Crystal record: LaNiAl4Ge2 (R-3m)

The starting structure is a guess, made by putting other elements into another crystal's structure, and relaxing or resizing it with learned potentials.

r2SCAN: meta-GGA DFT (our DFT code), gave the structure
PBEsol: plane-wave DFT (our DFT code), relaxed for itself
PET-OMat-S: machine-learned potential, relaxed for itself

Computing times, on virtual CPUs of a shared AMD EPYC server
Method | k-points | One run
r2SCAN (our DFT code) | 10×10×10 | 88 s on 1 CPU
r2SCAN (VASP) | 10×10×10 | not given
PBEsol (our DFT code) | 10×10×10 | 56 s on 1 CPU
r2SCAN+rVV10 (our DFT code) | 10×10×10 | 64 s on 1 CPU
MS0 (VASP) | 10×10×10 | not given
HSE06 (our DFT code) | 10×10×10 | 45 s on 16 CPUs
PET-OMat-S | n/a | under 1 s on 1 CPU
One run is the wall time to compute the 8-atom cell from scratch, at fixed geometry with those k-points, plus any analysis of its bands, orbitals and charges, which differs between methods.

The properties listed below are for a state with no moment on Ni. The density of states is a broadened average over interpolated bands, and can be 20% or more from the value at the Fermi level itself.

The crystal is trigonal (R-3m). Its primitive cell in fractional coordinates:
a, b, c = 4.123, 4.123, 10.853 Å; α, β, γ = 90°, 100.95°, 120°
Al 0.3759 0.188 0.5639
Al 0.6241 0.812 0.4361
Al 0.8499 0.425 0.2749
Al 0.1501 0.575 0.7251
Ni 0 0.5 0.5
Ge 0.5448 0.2724 0.8172
Ge 0.4552 0.7276 0.1828
La 0 0 0

Property | r2SCAN | PBEsol | PET-OMat-S
Formation energy (eV/atom) | −0.572 | −0.518 | −0.489
Volume per atom (Å³) | 19.49 | 19.17 | 19.83
Bulk modulus (GPa) | n/a | 90 | 78
Density of states at E_F (states/eV per atom) | 0.20 | 0.23 | n/a
Shear modulus (GPa) | n/a | 54 | 44
Debye temperature from elasticity (K) | n/a | 411 | 372
Highest phonon at Γ (cm⁻¹) | n/a | 329 | 315

It has no band gap in r2SCAN. It has none in HSE06 either.

At 0 K, PBEsol finds no imaginary vibration at the zone centre.